Relaxed surfaces of MoFeSi (Pnma)

Miller indices refer to the conventional cell with roughly a = 6.1 Å, b = 3.6 Å, c = 6.9 Å. A slab's termination, or an adsorbate's site, needn't be the most stable one. Unless it was free, the lattice is the bulk crystal's, which may come from another functional.

A (012) slab (40 Fe, 40 Mo and 40 Si atoms), relaxed in r2SCAN with the first 48 atoms held:
120
Lattice="10.056 0 0 0 12.4548 0 0 0 26.4857" pbc="T T F"
Fe 0.893 3.97 11.041
Fe 0.893 10.197 11.041
Mo 3.539 2.863 11.159
Mo 3.539 9.09 11.159
Si 8.741 4.624 11.317
Si 8.741 10.851 11.317
Si 1.314 1.626 11.42
Si 1.314 7.854 11.42
Mo 6.52 3.332 11.581
Mo 6.52 9.56 11.581
Fe 9.16 2.285 11.694
Fe 9.16 8.512 11.694
Fe 4.794 5.372 12.291
Fe 4.794 11.599 12.291
Mo 7.44 0.251 12.409
Mo 7.44 6.479 12.409
Si 2.586 4.717 12.567
Si 2.586 10.945 12.567
Si 5.216 1.487 12.671
Si 5.216 7.715 12.671
Mo 0.366 6.009 12.831
Mo 0.366 12.236 12.831
Fe 3.006 0.829 12.944
Fe 3.006 7.056 12.944
Fe 8.696 3.97 13.541
Fe 8.696 10.197 13.541
Mo 1.285 2.863 13.66
Mo 1.285 9.09 13.66
Si 6.488 4.624 13.817
Si 6.488 10.851 13.817
Si 9.117 1.626 13.921
Si 9.117 7.854 13.921
Mo 4.267 3.332 14.081
Mo 4.267 9.56 14.081
Fe 6.907 2.285 14.195
Fe 6.907 8.512 14.195
Fe 2.541 5.372 14.791
Fe 2.541 11.599 14.791
Mo 5.187 0.251 14.91
Mo 5.187 6.479 14.91
Si 0.333 4.717 15.067
Si 0.333 10.945 15.067
Si 2.962 1.487 15.171
Si 2.962 7.715 15.171
Mo 8.168 6.009 15.331
Mo 8.168 12.236 15.331
Fe 0.752 0.829 15.445
Fe 0.752 7.056 15.445
Si 7.015 4.655 7.391
Si 7.015 10.883 7.391
Si 9.819 1.524 7.609
Fe 9.179 5.454 7.559
Si 9.819 7.751 7.609
Fe 9.179 11.682 7.559
Mo 1.939 0.177 7.811
Mo 1.939 6.405 7.811
Fe 7.444 0.866 7.943
Fe 7.444 7.093 7.943
Mo 4.914 5.925 8.069
Mo 4.914 12.152 8.069
Si 3.666 1.767 8.645
Fe 3.196 4.055 8.599
Si 3.666 7.994 8.645
Fe 3.196 10.282 8.599
Si 0.886 4.413 8.653
Si 0.886 10.64 8.653
Mo 5.854 2.936 8.814
Mo 5.854 9.164 8.814
Mo 8.693 3.301 9.05
Mo 8.693 9.529 9.05
Fe 1.409 2.251 9.212
Fe 1.409 8.478 9.212
Fe 7.121 5.39 9.738
Fe 7.121 11.617 9.738
Mo 9.739 0.223 9.921
Mo 9.739 6.45 9.921
Si 4.869 4.724 10.146
Si 4.869 10.951 10.146
Si 7.496 1.449 10.201
Si 7.496 7.677 10.201
Mo 2.577 6.024 10.255
Mo 2.577 12.251 10.255
Fe 5.227 0.849 10.417
Fe 5.227 7.077 10.417
Fe 6.502 4.005 16.062
Fe 6.502 10.232 16.062
Mo 9.144 2.889 16.227
Mo 9.144 9.116 16.227
Si 6.846 1.631 16.346
Si 4.235 4.589 16.285
Si 6.846 7.858 16.346
Si 4.235 10.817 16.285
Mo 1.965 3.301 16.572
Mo 1.965 9.528 16.572
Fe 4.612 2.314 16.747
Fe 4.612 8.541 16.747
Fe 0.24 5.342 17.272
Fe 0.24 11.569 17.272
Mo 3.041 0.219 17.436
Mo 3.041 6.446 17.436
Mo 5.893 6.062 17.679
Mo 5.893 12.289 17.679
Fe 8.557 0.904 17.84
Si 0.801 1.269 17.846
Fe 8.557 7.132 17.84
Si 0.801 7.496 17.846
Si 8.062 4.874 17.888
Si 8.062 11.101 17.888
Mo 6.826 2.818 18.429
Mo 6.826 9.045 18.429
Fe 4.277 4.007 18.552
Fe 4.277 10.234 18.552
Mo 9.77 3.248 18.677
Mo 9.77 9.476 18.677
Fe 2.548 2.385 18.939
Si 1.885 4.65 18.861
Fe 2.548 8.613 18.939
Si 1.885 10.877 18.861
Si 4.703 1.548 19.081
Si 4.703 7.775 19.081
